Relaxed point defects in Cu2HgSnTe2S2 (C2)

Each is one defect in a periodic cell, named by the atoms that it adds and removes. Nearby atoms may have rearranged, and its site needn't be the most stable one. Unless it was free, the lattice is the bulk crystal's, which may come from another functional.

Sn in place of one Hg atom (Cu12Hg5S12Sn7Te12, charge +1, atomic moments summing to 0.7 μB), loosely relaxed in r2SCAN+rVV10:
48
Lattice="3.8661 -8.805 5.3031 3.8661 8.805 5.3031 -5.1954 0 10.564" pbc="T T T"
S 0.815 1.432 2.26
Cu 1.433 -2.938 3.692
Cu 1.462 2.992 3.744
Te -0.404 -1.43 4.742
Hg 3.869 -0.084 5.308
Te 1.743 -4.35 5.865
Te 1.682 1.541 5.898
Cu -0.151 -0.003 6.9
S 4.642 -1.469 7.388
S -1.818 1.471 7.38
S 4.607 4.42 7.394
Sn 2.545 -8.623 7.993
Sn 2.586 -2.695 7.973
Sn 2.557 3.154 7.957
S 0.501 -1.478 8.491
S 0.487 4.403 8.483
Cu -1.182 -2.922 8.987
Cu 5.28 0.005 8.992
Cu -1.191 2.948 8.993
Te 3.453 -4.328 10.021
Te -3.009 -1.375 9.993
Te 3.455 1.539 10.005
Hg 1.272 -5.982 10.592
Hg 1.271 -0.108 10.584
Hg 1.27 5.721 10.592
Te -0.911 -4.325 11.151
Te 5.55 -1.378 11.179
Te -0.917 1.533 11.158
Cu 3.719 -2.927 12.185
Cu -2.74 0.001 12.184
Cu 3.735 2.938 12.179
S 2.046 -1.47 12.68
S 2.061 4.402 12.691
Sn -0.002 -8.617 13.18
Sn -0.038 -2.688 13.189
Sn -0.01 3.153 13.214
S -2.094 -1.468 13.786
S 4.366 1.469 13.798
S -2.061 4.417 13.777
Cu 2.693 0.003 14.274
Te 0.807 -4.329 15.292
Te 0.857 1.543 15.27
Sn -1.313 -6.205 15.864
Hg -1.327 5.791 15.868
Te 2.949 -1.427 16.431
Cu 1.08 2.991 17.423
Cu 1.111 -2.943 17.477
S 1.721 1.432 18.912

Hg in place of one Cu atom (Cu23Hg13S24Sn12Te24, charge +1), relaxed in r2SCAN+rVV10:
96
Lattice="1.2684 8.805 10.5851 -1.2684 8.805 -10.5851 -12.9276 5.87 -0.0421" pbc="T T T"
Hg -11.716 14.682 -9.088
Cu -5.288 11.724 -8.97
S -6.962 13.192 -8.513
Sn -2.63 9.007 -7.919
Sn -8.99 11.901 -7.949
S -4.671 10.256 -7.362
S -11.045 13.071 -7.205
Cu -6.314 8.753 -6.902
Cu -12.806 11.664 -6.881
Te -1.669 7.407 -5.878
Te -8.113 10.323 -5.878
Hg -3.877 11.663 -5.301
Hg -10.308 14.672 -5.197
Te -6.061 7.381 -4.706
Te -12.534 10.307 -4.695
Te -6.065 13.298 -4.738
Te -12.549 16.223 -4.726
Cu -1.432 8.792 -3.672
Cu -7.889 11.776 -3.722
Cu -1.428 14.673 -3.655
Cu -7.874 17.575 -3.699
S -9.559 7.334 -3.262
S -9.553 19.037 -3.262
S -3.101 4.392 -3.224
S -3.107 10.262 -3.235
S -9.553 13.216 -3.195
S -3.114 16.134 -3.219
Sn -5.175 9.032 -2.674
Sn -11.626 11.973 -2.681
Sn -5.171 14.884 -2.655
Sn -11.63 17.83 -2.668
S -0.767 7.333 -2.078
S -7.217 10.318 -2.13
S -0.783 13.189 -2.08
S -7.234 16.125 -2.088
Cu -8.921 8.876 -1.75
Cu -2.45 5.874 -1.645
Cu -2.454 11.717 -1.633
Cu -8.892 14.663 -1.572
Te -4.244 7.438 -0.609
Te -10.725 10.358 -0.618
Te -4.257 13.276 -0.599
Te -10.731 16.216 -0.607
Hg -0.051 2.954 -0.13
Hg -6.352 5.702 -0.058
Hg -0.006 8.736 -0.007
Hg -6.454 11.671 -0.021
Hg -6.451 17.513 -0.026
Hg -0.082 14.52 0.054
Te -8.439 7.542 0.455
Te -2.241 4.499 0.58
Te -2.204 10.345 0.577
Te -8.656 13.264 0.595
Te -2.22 16.212 0.585
Te -8.657 19.126 0.575
Cu -4.025 8.808 1.604
Cu -10.489 11.733 1.597
Cu -4.03 14.66 1.609
Cu -10.486 17.593 1.592
S -12.168 13.201 2.021
S -12.352 7.511 2.075
S -5.693 10.278 2.066
S -5.706 16.127 2.062
S -12.165 19.052 2.059
Sn -1.306 6.102 2.629
Sn -1.313 11.944 2.648
Sn -7.761 14.885 2.641
Sn -7.761 9.072 2.669
S -3.369 7.341 3.195
S -9.856 10.274 3.203
S -3.367 13.203 3.208
S -9.836 16.124 3.184
Cu -5.034 5.867 3.645
Cu -11.517 14.662 3.619
Cu -11.548 8.854 3.714
Cu -5.027 11.724 3.671
Te -0.443 4.52 4.728
Te -6.849 7.403 4.673
Te -0.401 10.339 4.7
Te -6.851 13.27 4.696
Hg -9.065 17.541 5.225
Hg -2.591 8.714 5.279
Hg -9.057 11.68 5.285
Hg -2.59 14.585 5.28
Te -11.282 13.269 5.815
Te -4.793 10.325 5.862
Cu -0.174 11.714 6.908
Cu -6.621 14.658 6.896
Sn -10.381 14.923 7.838
Sn -3.886 11.939 7.908
S 0.465 10.239 8.502
S -5.953 13.183 8.482
Cu -7.547 11.641 8.936
Cu -1.212 8.782 8.97
Te -9.522 13.117 9.763
Te -3.008 10.351 9.995

Cu in place of one Hg atom (Cu25Hg11S24Sn12Te24, charge -1), relaxed in r2SCAN+rVV10:
96
Lattice="1.2684 8.805 10.5851 -1.2684 8.805 -10.5851 -12.9276 5.87 -0.0421" pbc="T T T"
Cu -5.209 11.762 -9.025
Cu -11.78 14.737 -9.013
S -6.923 13.185 -8.544
Sn -2.523 9.088 -8.006
Sn -9.028 11.99 -7.984
S -4.624 10.27 -7.409
S -11.108 13.238 -7.431
Cu -6.31 8.81 -6.953
Cu -12.767 11.755 -6.959
Te -1.657 7.455 -5.918
Te -8.135 10.361 -5.924
Hg -3.841 11.653 -5.329
Hg -10.337 14.567 -5.295
Te -12.535 16.216 -4.777
Te -6.059 7.435 -4.728
Te -12.531 10.361 -4.748
Te -6.048 13.261 -4.702
Cu -1.418 8.799 -3.672
Cu -7.887 11.72 -3.689
Cu -1.429 14.711 -3.69
Cu -7.888 17.598 -3.697
S -9.567 19.073 -3.257
S -3.1 4.399 -3.229
S -9.574 7.364 -3.212
S -3.106 10.262 -3.218
S -9.585 13.165 -3.222
Sn -5.152 14.912 -2.664
Sn -11.642 17.833 -2.708
Sn -5.176 9.021 -2.633
Sn -11.639 11.894 -2.62
S -0.772 7.316 -2.087
S -7.265 10.256 -2.08
S -0.775 13.218 -2.096
S -7.247 16.12 -2.1
Cu -2.423 5.806 -1.57
Cu -8.977 8.847 -1.567
Cu -2.444 11.739 -1.634
Cu -8.916 14.641 -1.635
Te -4.237 7.387 -0.593
Te -10.949 10.19 -0.564
Te -4.264 13.286 -0.598
Te -10.74 16.22 -0.638
Hg -12.927 20.493 -0.052
Cu 0.001 2.699 0.011
Hg -6.44 5.784 -0.026
Hg -6.463 11.67 -0.031
Hg -12.925 14.566 -0.046
Hg -6.477 17.537 -0.033
Te -1.991 4.319 0.525
Te -8.633 7.402 0.568
Te -2.188 10.346 0.592
Te -8.691 13.24 0.554
Te -2.206 16.229 0.574
Te -8.666 19.162 0.55
Cu -10.523 11.675 1.516
Cu -4.015 8.789 1.611
Cu -4.02 14.67 1.612
Cu -10.49 17.61 1.575
S -12.203 7.454 1.864
S -12.165 13.188 2.045
S -5.71 16.132 2.047
S -12.166 19.078 2.034
S -5.695 10.263 2.056
Sn -1.298 6.023 2.573
Sn -7.762 9.021 2.629
Sn -7.782 14.883 2.596
Sn -1.296 11.959 2.66
S -3.354 7.292 3.186
S -9.83 10.272 3.174
S -3.366 13.207 3.212
S -9.833 16.145 3.177
Cu -11.513 8.795 3.578
Cu -11.519 14.678 3.624
Cu -5.032 5.824 3.668
Cu -5.047 11.74 3.65
Te -0.392 4.492 4.698
Te -6.863 7.387 4.683
Te -0.391 10.361 4.741
Te -6.868 13.297 4.677
Hg -2.584 8.707 5.24
Hg -9.084 11.691 5.253
Hg -2.573 14.636 5.282
Hg -9.063 17.542 5.278
Te -4.792 10.332 5.853
Te -11.262 13.333 5.868
Cu -6.629 14.717 6.871
Cu -0.124 11.738 6.979
S -1.822 7.379 7.383
Sn -3.901 11.967 7.904
Sn -10.399 14.972 7.958
S -5.969 13.22 8.46
S 0.547 10.394 8.691
Cu -7.641 11.745 8.917
Cu -1.139 8.871 8.971
Te -3.021 10.353 9.972
Te -9.454 13.301 9.963
